Relaxed structures: Ti4AlC3

The amount of Ni in Ti4AlC3 was varied, by putting it in place of one Al atom in cells of 48 and 32 atoms. In each cell the atoms and the lattice relaxed.

Ti4AlC3 (P63/mmc), relaxed in r2SCAN+rVV10:
{"group": "P6_3/mmc", "cell": {"a": 3.068, "c": 23.527}, "sites": [["Al", "2c", "1/3", "2/3", 0.25], ["C", "2a", 0, 0, 0], ["C", "4f", "1/3", "2/3", 0.6081], ["Ti", "4e", 0, 0, 0.1531], ["Ti", "4f", "1/3", "2/3", 0.0509]]}

Ti4AlC3 (P63/mmc), relaxed in HSE12:
{"group": "P6_3/mmc", "cell": {"a": 3.054, "c": 23.417}, "sites": [["Al", "2c", "1/3", "2/3", 0.25], ["C", "2a", 0, 0, 0], ["C", "4f", "1/3", "2/3", 0.6081], ["Ti", "4e", 0, 0, 0.1529], ["Ti", "4f", "1/3", "2/3", 0.0508]]}

Ni substituting for Al in Ti4AlC3 (P63/mmc), 16.7% Ni, relaxed in r2SCAN:
{"group": "P-62m", "cell": {"a": 5.31, "c": 23.523}, "sites": [["Al", "2c", "1/3", "2/3", 0], ["Al", "3g", 0, 0.3332, 0.5], ["C", "2e", 0, 0, 0.3576], ["C", "4h", "1/3", "2/3", 0.3577], ["C", "6i", 0, 0.3347, 0.1409], ["C", "6i", 0, 0.6667, 0.2493], ["Ni", "1a", 0, 0, 0], ["Ti", "2e", 0, 0, 0.1981], ["Ti", "4h", "1/3", "2/3", 0.198], ["Ti", "6i", 0, 0.3333, 0.3004], ["Ti", "6i", 0, 0.6667, 0.4029], ["Ti", "6i", 0, 0.6704, 0.0954]]}

Ni substituting for Al in Ti4AlC3 (P63/mmc), 16.7% Ni, relaxed in PBEsol:
{"group": "P-62m", "cell": {"a": 5.276, "c": 23.333}, "sites": [["Al", "2c", "1/3", "2/3", 0], ["Al", "3g", 0, 0.3332, 0.5], ["C", "2e", 0, 0, 0.3573], ["C", "4h", "1/3", "2/3", 0.3573], ["C", "6i", 0, 0.3348, 0.1411], ["C", "6i", 0, 0.6667, 0.2492], ["Ni", "1a", 0, 0, 0], ["Ti", "2e", 0, 0, 0.198], ["Ti", "4h", "1/3", "2/3", 0.198], ["Ti", "6i", 0, 0.3333, 0.3003], ["Ti", "6i", 0, 0.6667, 0.4027], ["Ti", "6i", 0, 0.6703, 0.0955]]}

Ni substituting for Al in Ti4AlC3 (P63/mmc), 16.7% Ni, relaxed in r2SCAN+rVV10:
{"group": "P-62m", "cell": {"a": 5.3, "c": 23.477}, "sites": [["Al", "2c", "1/3", "2/3", 0], ["Al", "3g", 0, 0.3332, 0.5], ["C", "2e", 0, 0, 0.3576], ["C", "4h", "1/3", "2/3", 0.3576], ["C", "6i", 0, 0.3347, 0.1408], ["C", "6i", 0, 0.6667, 0.2492], ["Ni", "1a", 0, 0, 0], ["Ti", "2e", 0, 0, 0.198], ["Ti", "4h", "1/3", "2/3", 0.1979], ["Ti", "6i", 0, 0.3333, 0.3004], ["Ti", "6i", 0, 0.6667, 0.403], ["Ti", "6i", 0, 0.6706, 0.0952]]}

Ni substituting for Al in Ti4AlC3 (P63/mmc), 16.7% Ni, relaxed in HSE12:
{"group": "P-62m", "cell": {"a": 5.276, "c": 23.404}, "sites": [["Al", "2c", "1/3", "2/3", 0], ["Al", "3g", 0, 0.3332, 0.5], ["C", "2e", 0, 0, 0.3578], ["C", "4h", "1/3", "2/3", 0.3578], ["C", "6i", 0, 0.3346, 0.1413], ["C", "6i", 0, 0.6666, 0.2495], ["Ni", "1a", 0, 0, 0], ["Ti", "2e", 0, 0, 0.1985], ["Ti", "4h", "1/3", "2/3", 0.1985], ["Ti", "6i", 0, 0.3332, 0.3006], ["Ti", "6i", 0, 0.6666, 0.4029], ["Ti", "6i", 0, 0.6701, 0.0959]]}

Ni substituting for Al in Ti4AlC3 (P63/mmc), 16.7% Ni, relaxed in HSE06:
{"group": "P-62m", "cell": {"a": 5.284, "c": 23.437}, "sites": [["Al", "2c", "1/3", "2/3", 0], ["Al", "3g", 0, 0.3332, 0.5], ["C", "2e", 0, 0, 0.3577], ["C", "4h", "1/3", "2/3", 0.3577], ["C", "6i", 0, 0.3346, 0.1413], ["C", "6i", 0, 0.6666, 0.2495], ["Ni", "1a", 0, 0, 0], ["Ti", "2e", 0, 0, 0.1985], ["Ti", "4h", "1/3", "2/3", 0.1985], ["Ti", "6i", 0, 0.3332, 0.3005], ["Ti", "6i", 0, 0.6666, 0.4028], ["Ti", "6i", 0, 0.6702, 0.096]]}

Ni substituting for Al in Ti4AlC3 (P63/mmc), 25% Ni, relaxed in r2SCAN:
{"group": "P-6m2", "cell": {"a": 3.071, "c": 46.368}, "sites": [["Al", "1b", 0, 0, 0.5], ["Al", "2h", "1/3", "2/3", 0.2458], ["C", "2g", 0, 0, 0.1736], ["C", "2g", 0, 0, 0.3179], ["C", "2h", "1/3", "2/3", 0.0639], ["C", "2h", "1/3", "2/3", 0.4278], ["C", "2i", "2/3", "1/3", 0.1186], ["C", "2i", "2/3", "1/3", 0.3729], ["Ni", "1a", 0, 0, 0], ["Ti", "2g", 0, 0, 0.0927], ["Ti", "2g", 0, 0, 0.3987], ["Ti", "2h", "1/3", "2/3", 0.1445], ["Ti", "2h", "1/3", "2/3", 0.347], ["Ti", "2i", "2/3", "1/3", 0.04], ["Ti", "2i", "2/3", "1/3", 0.1965], ["Ti", "2i", "2/3", "1/3", 0.2951], ["Ti", "2i", "2/3", "1/3", 0.4507]]}

Ni substituting for Al in Ti4AlC3 (P63/mmc), 25% Ni, relaxed in PBEsol:
{"group": "P-6m2", "cell": {"a": 3.051, "c": 46.019}, "sites": [["Al", "1b", 0, 0, 0.5], ["Al", "2h", "1/3", "2/3", 0.2458], ["C", "2g", 0, 0, 0.1734], ["C", "2g", 0, 0, 0.3181], ["C", "2h", "1/3", "2/3", 0.064], ["C", "2h", "1/3", "2/3", 0.4276], ["C", "2i", "2/3", "1/3", 0.1186], ["C", "2i", "2/3", "1/3", 0.3729], ["Ni", "1a", 0, 0, 0], ["Ti", "2g", 0, 0, 0.0927], ["Ti", "2g", 0, 0, 0.3987], ["Ti", "2h", "1/3", "2/3", 0.1446], ["Ti", "2h", "1/3", "2/3", 0.347], ["Ti", "2i", "2/3", "1/3", 0.0402], ["Ti", "2i", "2/3", "1/3", 0.1964], ["Ti", "2i", "2/3", "1/3", 0.2952], ["Ti", "2i", "2/3", "1/3", 0.4506]]}

Ni substituting for Al in Ti4AlC3 (P63/mmc), 25% Ni, relaxed in r2SCAN+rVV10:
{"group": "P-6m2", "cell": {"a": 3.066, "c": 46.27}, "sites": [["Al", "1b", 0, 0, 0.5], ["Al", "2h", "1/3", "2/3", 0.2457], ["C", "2g", 0, 0, 0.1735], ["C", "2g", 0, 0, 0.3179], ["C", "2h", "1/3", "2/3", 0.0638], ["C", "2h", "1/3", "2/3", 0.4278], ["C", "2i", "2/3", "1/3", 0.1186], ["C", "2i", "2/3", "1/3", 0.3728], ["Ni", "1a", 0, 0, 0], ["Ti", "2g", 0, 0, 0.0926], ["Ti", "2g", 0, 0, 0.3987], ["Ti", "2h", "1/3", "2/3", 0.1445], ["Ti", "2h", "1/3", "2/3", 0.3469], ["Ti", "2i", "2/3", "1/3", 0.0399], ["Ti", "2i", "2/3", "1/3", 0.1965], ["Ti", "2i", "2/3", "1/3", 0.295], ["Ti", "2i", "2/3", "1/3", 0.4507]]}

Ni substituting for Al in Ti4AlC3 (P63/mmc), 25% Ni, relaxed in HSE12:
{"group": "P-6m2", "cell": {"a": 3.052, "c": 46.075}, "sites": [["Al", "1b", 0, 0, 0.5], ["Al", "2h", "1/3", "2/3", 0.2459], ["C", "2g", 0, 0, 0.1737], ["C", "2g", 0, 0, 0.318], ["C", "2h", "1/3", "2/3", 0.064], ["C", "2h", "1/3", "2/3", 0.4279], ["C", "2i", "2/3", "1/3", 0.1188], ["C", "2i", "2/3", "1/3", 0.3729], ["Ni", "1a", 0, 0, 0], ["Ti", "2g", 0, 0, 0.0928], ["Ti", "2g", 0, 0, 0.3987], ["Ti", "2h", "1/3", "2/3", 0.1446], ["Ti", "2h", "1/3", "2/3", 0.3471], ["Ti", "2i", "2/3", "1/3", 0.0403], ["Ti", "2i", "2/3", "1/3", 0.1966], ["Ti", "2i", "2/3", "1/3", 0.2952], ["Ti", "2i", "2/3", "1/3", 0.4507]]}

Ni substituting for Al in Ti4AlC3 (P63/mmc), 25% Ni, relaxed in HSE06:
{"group": "P-6m2", "cell": {"a": 3.057, "c": 46.154}, "sites": [["Al", "1b", 0, 0, 0.5], ["Al", "2h", "1/3", "2/3", 0.2459], ["C", "2g", 0, 0, 0.1737], ["C", "2g", 0, 0, 0.318], ["C", "2h", "1/3", "2/3", 0.064], ["C", "2h", "1/3", "2/3", 0.4278], ["C", "2i", "2/3", "1/3", 0.1188], ["C", "2i", "2/3", "1/3", 0.3729], ["Ni", "1a", 0, 0, 0], ["Ti", "2g", 0, 0, 0.0929], ["Ti", "2g", 0, 0, 0.3987], ["Ti", "2h", "1/3", "2/3", 0.1446], ["Ti", "2h", "1/3", "2/3", 0.3471], ["Ti", "2i", "2/3", "1/3", 0.0403], ["Ti", "2i", "2/3", "1/3", 0.1965], ["Ti", "2i", "2/3", "1/3", 0.2952], ["Ti", "2i", "2/3", "1/3", 0.4506]]}
